Relaxed structures: Im-3m Ta(110) on P212121 BeO2H2(101)

10 cells of Ta(110) on 2 of BeO2H2(101), with [1-10] along [010]; the film is strained by +0.2% and −2.0% in the plane and +1.0% along its normal. The learned potential PET-MAD placed the film on the substrate, for up to three pairs of terminations. DFT then relaxed up to 6 Å on each side of the interface, with the rest of the substrate held and the rest of the film rigid, and the same atoms of each slab alone.

The interface (Be40H80O80Ta50), relaxed in r2SCAN+rVV10:
250
Lattice="4.5644 0 0 0 16.4983 0 0 0 43.2" pbc="T T F"
H 0.233 6.666 6.56
H 0.233 14.915 6.56
O 4.046 6.993 7.051
O 4.046 15.242 7.051
H 2.451 4.938 7.296
H 2.451 13.187 7.296
H 4.278 0.174 7.551
H 4.278 8.424 7.551
O 4.24 1.011 8.137
O 4.24 9.26 8.137
H 4.12 3.844 8.247
O 2.675 4.994 8.227
H 4.12 12.093 8.247
O 2.675 13.243 8.227
O 0.467 3.542 8.416
Be 3.635 6.351 8.428
O 0.467 11.791 8.416
Be 3.635 14.601 8.428
Be 0.722 2.034 8.516
Be 0.722 10.283 8.516
Be 1.35 4.705 9.147
H 1.782 7.224 9.115
Be 1.35 12.954 9.147
H 1.782 15.474 9.115
O 0.376 5.989 9.34
O 2.721 7.423 9.275
O 0.376 14.239 9.34
O 2.721 15.672 9.275
Be 3.232 0.699 9.356
O 1.944 1.692 9.438
Be 3.232 8.948 9.356
O 1.944 9.941 9.438
H 2.094 2.497 9.975
H 2.094 10.746 9.975
H 0.281 6.143 10.296
H 0.281 14.392 10.296
H 0.487 0.843 10.564
O 1.824 4.2 10.621
H 0.487 9.092 10.564
O 1.824 12.45 10.621
O 4.107 0.942 10.752
O 4.107 9.191 10.752
H 2.765 4.224 10.868
H 2.765 12.474 10.868
H 2.607 7.22 11.056
H 2.607 15.469 11.056
H 4.245 2.687 11.32
H 4.245 10.936 11.32
O 4.152 3.489 11.864
O 4.152 11.738 11.864
Be 0.917 4.402 11.972
O 2.695 7.368 12.021
Be 0.917 12.651 11.972
O 2.695 15.617 12.021
O 0.455 5.956 12.142
O 0.455 14.205 12.142
Be 3.648 0.448 12.239
H 4.073 6.193 12.233
Be 3.648 8.697 12.239
H 4.073 14.442 12.233
H 1.791 1.334 12.899
Be 1.366 7.079 12.893
H 1.791 9.583 12.899
Be 1.366 15.329 12.893
O 2.737 1.571 12.99
O 2.737 9.82 12.99
O 0.413 0.159 13.112
O 0.413 8.408 13.112
Be 3.199 3.125 13.16
Be 3.199 11.374 13.16
O 1.87 4.038 13.268
O 1.87 12.287 13.268
H 1.95 4.854 13.807
H 1.95 13.103 13.807
H 0.332 0.302 14.079
H 0.332 8.552 14.079
H 0.491 3.349 14.243
H 0.491 11.598 14.243
O 1.827 6.577 14.374
O 1.827 14.826 14.374
O 4.11 3.331 14.496
O 4.11 11.58 14.496
H 2.773 6.559 14.627
H 2.773 14.808 14.627
H 2.614 1.356 14.792
H 2.614 9.606 14.792
H 4.232 5.054 15.063
H 4.232 13.304 15.063
O 4.152 5.87 15.602
O 4.152 14.119 15.602
Be 0.917 6.783 15.71
Be 0.917 15.032 15.71
O 2.695 1.5 15.759
O 2.695 9.749 15.759
O 0.455 0.088 15.88
O 0.455 8.337 15.88
H 4.073 0.325 15.971
Be 3.648 2.829 15.977
H 4.073 8.574 15.971
Be 3.648 11.078 15.977
Be 1.366 1.211 16.631
H 1.791 3.715 16.637
Be 1.366 9.46 16.631
H 1.791 11.964 16.637
O 2.737 3.952 16.728
O 2.737 12.201 16.728
O 0.413 2.54 16.849
O 0.413 10.789 16.849
Be 3.199 5.506 16.898
Be 3.199 13.755 16.898
O 1.87 6.419 17.006
O 1.87 14.668 17.006
H 1.95 7.235 17.545
H 1.95 15.484 17.545
H 0.332 2.684 17.816
H 0.332 10.933 17.816
H 0.491 5.73 17.981
H 0.491 13.979 17.981
O 1.827 0.709 18.112
O 1.827 8.958 18.112
O 4.11 5.712 18.234
O 4.11 13.961 18.234
H 2.773 0.691 18.365
H 2.773 8.94 18.365
H 2.614 3.737 18.529
H 2.614 11.987 18.529
H 4.232 7.436 18.801
H 4.232 15.685 18.801
O 4.152 0.002 19.34
O 4.152 8.251 19.34
Be 0.917 0.915 19.448
Be 0.917 9.164 19.448
O 2.695 3.881 19.496
O 2.695 12.13 19.496
O 0.455 2.469 19.618
O 0.455 10.718 19.618
H 4.073 2.706 19.709
Be 3.648 5.21 19.715
H 4.073 10.955 19.709
Be 3.648 13.459 19.715
Be 1.366 3.592 20.369
H 1.791 6.096 20.375
Be 1.366 11.842 20.369
H 1.791 14.345 20.375
O 2.737 6.333 20.466
O 2.737 14.582 20.466
O 0.413 4.921 20.587
Be 3.199 7.887 20.636
O 0.413 13.17 20.587
Be 3.199 16.136 20.636
O 1.87 0.551 20.744
O 1.87 8.8 20.744
H 1.95 1.341 21.308
H 1.966 9.596 21.298
H 0.311 13.353 21.537
H 0.337 5.056 21.552
H 0.514 8.09 21.679
O 1.854 3.102 21.843
H 0.484 16.203 21.761
O 4.137 8.091 21.933
O 1.825 11.409 21.885
H 2.805 3.141 22.022
O 4.105 16.224 21.993
H 2.777 11.447 22.058
H 2.629 6.127 22.156
H 4.414 9.833 22.601
H 4.452 1.476 22.658
H 2.458 14.186 22.665
O 2.694 6.259 23.123
O 4.313 2.285 23.188
Be 1.004 3.296 23.244
O 4.245 10.614 23.163
Be 0.967 11.613 23.302
O 0.476 4.817 23.37
H 4.092 5.022 23.442
Be 3.656 7.557 23.377
Be 3.633 15.777 23.491
O 0.468 13.102 23.594
O 2.677 14.424 23.579
H 4.079 13.286 23.704
O 2.725 0.484 24.049
Be 1.388 5.979 24.034
O 2.757 8.697 24.06
Be 3.09 10.183 24.124
Be 3.138 1.944 24.179
H 1.834 0.2 24.327
O 0.4 7.245 24.278
H 1.851 8.41 24.26
O 2.06 3.009 24.423
O 0.407 15.586 24.399
O 2.002 11.203 24.472
Be 1.293 14.199 24.491
H 2.133 3.713 25.088
H 0.342 7.56 25.209
H 3.097 5.72 25.318
H 1.558 10.936 25.32
H 0.143 15.845 25.302
O 2.141 5.559 25.417
O 1.447 13.918 26.168
H 3.699 15.588 26.598
Ta 1.979 5.643 27.474
Ta 2.002 12.248 27.498
Ta 4.322 13.86 27.581
Ta 2.007 15.501 27.603
Ta 4.264 0.694 27.682
Ta 1.99 2.3 27.737
Ta 2.013 8.946 27.7
Ta 4.334 10.572 27.694
Ta 4.284 3.943 27.769
Ta 4.285 7.301 27.805
Ta 2 0.658 29.95
Ta 2.003 3.969 29.95
Ta 2.018 10.605 29.919
Ta 4.292 12.245 29.921
Ta 2 13.868 29.893
Ta 4.282 15.504 29.923
Ta 4.285 2.316 29.997
Ta 4.288 5.622 29.964
Ta 2.012 7.295 29.953
Ta 4.298 8.95 29.994
Ta 4.294 0.679 32.281
Ta 2.012 2.328 32.281
Ta 4.294 3.978 32.281
Ta 2.012 5.628 32.281
Ta 4.294 7.278 32.281
Ta 2.012 8.928 32.281
Ta 4.294 10.578 32.281
Ta 2.012 12.227 32.281
Ta 4.294 13.877 32.281
Ta 2.012 15.527 32.281
Ta 2.014 0.678 34.662
Ta 4.296 2.328 34.662
Ta 2.014 3.978 34.662
Ta 4.296 5.628 34.662
Ta 2.014 7.277 34.662
Ta 4.296 8.927 34.662
Ta 2.014 10.577 34.662
Ta 4.296 12.227 34.662
Ta 2.014 13.877 34.662
Ta 4.296 15.526 34.662
Ta 4.3 0.677 36.889
Ta 2.018 2.327 36.889
Ta 4.3 3.977 36.889
Ta 2.018 5.627 36.889
Ta 4.3 7.277 36.889
Ta 2.018 8.926 36.889
Ta 4.3 10.576 36.889
Ta 2.018 12.226 36.889
Ta 4.3 13.876 36.889
Ta 2.018 15.526 36.889

The strained slab of Im-3m Ta(110) alone (Ta50), relaxed in r2SCAN+rVV10:
50
Lattice="4.5644 0 0 0 16.4983 0 0 0 22.4" pbc="T T F"
Ta 4.378 0.568 6.614
Ta 2.095 2.218 6.614
Ta 4.378 3.867 6.614
Ta 2.095 5.517 6.614
Ta 4.378 7.167 6.614
Ta 2.095 8.817 6.614
Ta 4.377 10.467 6.614
Ta 2.095 12.117 6.614
Ta 4.377 13.766 6.614
Ta 2.095 15.416 6.614
Ta 2.095 0.568 8.871
Ta 4.378 2.218 8.871
Ta 2.095 3.867 8.871
Ta 4.378 5.517 8.871
Ta 2.095 7.167 8.871
Ta 4.378 8.817 8.871
Ta 2.095 10.467 8.871
Ta 4.377 12.117 8.871
Ta 2.095 13.766 8.871
Ta 4.377 15.416 8.871
Ta 4.377 0.568 11.201
Ta 2.095 2.217 11.201
Ta 4.377 3.867 11.201
Ta 2.095 5.517 11.201
Ta 4.377 7.167 11.201
Ta 2.095 8.817 11.201
Ta 4.377 10.467 11.201
Ta 2.095 12.117 11.201
Ta 4.377 13.766 11.201
Ta 2.095 15.416 11.201
Ta 2.097 0.567 13.582
Ta 4.379 2.217 13.582
Ta 2.097 3.867 13.582
Ta 4.379 5.517 13.582
Ta 2.097 7.166 13.582
Ta 4.379 8.816 13.582
Ta 2.097 10.466 13.582
Ta 4.379 12.116 13.582
Ta 2.097 13.766 13.582
Ta 4.379 15.416 13.582
Ta 4.383 0.566 15.808
Ta 2.101 2.216 15.808
Ta 4.383 3.866 15.808
Ta 2.101 5.516 15.808
Ta 4.383 7.166 15.808
Ta 2.101 8.816 15.808
Ta 4.383 10.465 15.808
Ta 2.101 12.115 15.808
Ta 4.383 13.765 15.808
Ta 2.101 15.415 15.808
